Relaxed surfaces of FLiBaTe (P4/nmm)

Miller indices refer to the conventional cell with roughly a = 4.5 Å, c = 9.6 Å. A slab's termination, or an adsorbate's site, needn't be the most stable one. Unless it was free, the lattice is the bulk crystal's, which may come from another functional.

A (102) slab (8 Ba, 8 F, 8 Li and 8 Te atoms), relaxed in r2SCAN:
32
Lattice="4.52 0 0 0 13.2702 0 0 0 27.3814" pbc="T T F"
Li 3.39 5.746 8.031
F 3.39 12.346 8.032
Te 3.39 3.048 8.398
Ba 3.39 9.914 8.8
Ba 1.13 0.299 8.85
Te 1.13 7.128 8.881
Li 1.13 4.236 9.411
F 1.13 10.935 9.575
Li 3.39 2.791 11.119
F 3.39 9.423 11.296
Te 3.39 0.017 11.739
Ba 3.39 6.817 11.883
Te 1.13 4.003 12.294
Ba 1.13 10.481 12.292
Li 1.13 1.255 12.845
F 1.13 7.877 12.866
F 3.39 6.347 14.516
Li 3.39 12.969 14.536
Ba 3.39 3.742 15.09
Te 3.39 10.22 15.087
Ba 1.13 7.407 15.498
Te 1.13 0.936 15.643
F 1.13 4.8 16.086
Li 1.13 11.432 16.262
F 3.39 3.288 17.806
Li 3.39 9.987 17.97
Ba 3.39 0.654 18.531
Te 3.39 7.096 18.5
Ba 1.13 4.309 18.581
Te 1.13 11.176 18.983
F 1.13 1.877 19.349
Li 1.13 8.477 19.351

A (101) slab (6 Ba, 6 F, 6 Li and 6 Te atoms), relaxed in r2SCAN:
24
Lattice="4.52 0 0 0 10.7147 0 0 0 27.2409" pbc="T T F"
Ba 3.39 6.115 8.248
Li 3.39 1.922 8.648
F 1.13 7.1 8.638
Te 1.13 3.467 8.996
Te 3.39 10.173 9.778
Li 1.13 0.913 10.401
F 3.39 6.419 10.7
Ba 1.13 7.83 11.237
Ba 3.39 4.137 12.032
Li 3.39 0.079 12.495
F 1.13 5.462 12.598
Te 1.13 1.577 13.208
Te 3.39 8.412 14.033
F 3.39 4.527 14.643
Li 1.13 9.909 14.746
Ba 1.13 5.851 15.209
Ba 3.39 2.158 16.004
F 1.13 3.57 16.541
Li 3.39 9.076 16.84
Te 1.13 10.53 17.463
Te 3.39 6.521 18.244
F 3.39 2.888 18.603
Li 1.13 8.067 18.593
Ba 1.13 3.874 18.993

A (112) slab (8 Ba, 8 F, 8 Li and 8 Te atoms), relaxed in r2SCAN:
32
Lattice="6.3923 0 0 0 11.6291 0 0 0 24.9222" pbc="T T F"
Te 3.196 6.402 8.068
Ba 0 0.262 8.202
Li 1.817 4.209 8.602
Li 4.576 4.209 8.602
F 1.413 9.915 8.576
F 4.979 9.915 8.576
Te 3.196 1.816 8.746
Ba 0 7.764 9.011
Ba 3.196 10.053 10.42
Te 0 4.47 10.618
Li 1.62 2.265 11.107
Li 4.773 2.265 11.107
F 1.572 8.098 11.163
F 4.821 8.098 11.163
Te 0 0.049 11.604
Ba 3.196 6.06 11.659
Te 3.196 2.796 13.318
Ba 0 8.414 13.263
Li 1.576 0.58 13.816
Li 4.816 0.58 13.816
F 1.625 6.376 13.759
F 4.768 6.376 13.759
Te 3.196 10.004 14.305
Ba 0 4.421 14.503
Ba 3.196 6.71 15.911
Te 0 1.029 16.176
F 1.783 4.559 16.346
F 4.61 4.559 16.346
Li 1.38 10.265 16.321
Li 5.013 10.265 16.321
Ba 3.196 2.583 16.72
Te 0 8.072 16.854

A (103) slab (8 Ba, 8 F, 8 Li and 8 Te atoms), relaxed in r2SCAN:
32
Lattice="4.52 0 0 0 16.6809 0 0 0 25.3421" pbc="T T F"
Te 3.39 2.701 8.089
F 1.13 14.342 8.114
Li 3.39 5.406 8.15
Ba 1.13 0.059 8.269
Te 1.13 6.564 9.249
F 3.39 11.8 9.343
Li 1.13 3.7 9.352
Ba 3.39 9.31 9.701
Ba 1.13 12.908 10.164
F 1.13 10.146 10.63
Te 3.39 15.848 10.733
Li 3.39 1.99 10.814
Li 1.13 0.15 12.089
Te 1.13 2.926 12.143
Ba 3.39 5.701 12.114
F 3.39 8.376 12.08
Ba 1.13 9.289 13.228
Te 3.39 12.063 13.199
F 1.13 6.614 13.262
Li 3.39 14.84 13.253
Li 1.13 13 14.528
Te 1.13 15.822 14.609
F 3.39 4.844 14.712
Ba 3.39 2.081 15.178
Ba 1.13 5.68 15.641
F 1.13 3.19 16
Li 3.39 11.29 15.99
Te 3.39 8.426 16.093
Ba 3.39 14.93 17.073
F 3.39 0.647 17.228
Li 1.13 9.584 17.192
Te 1.13 12.289 17.253
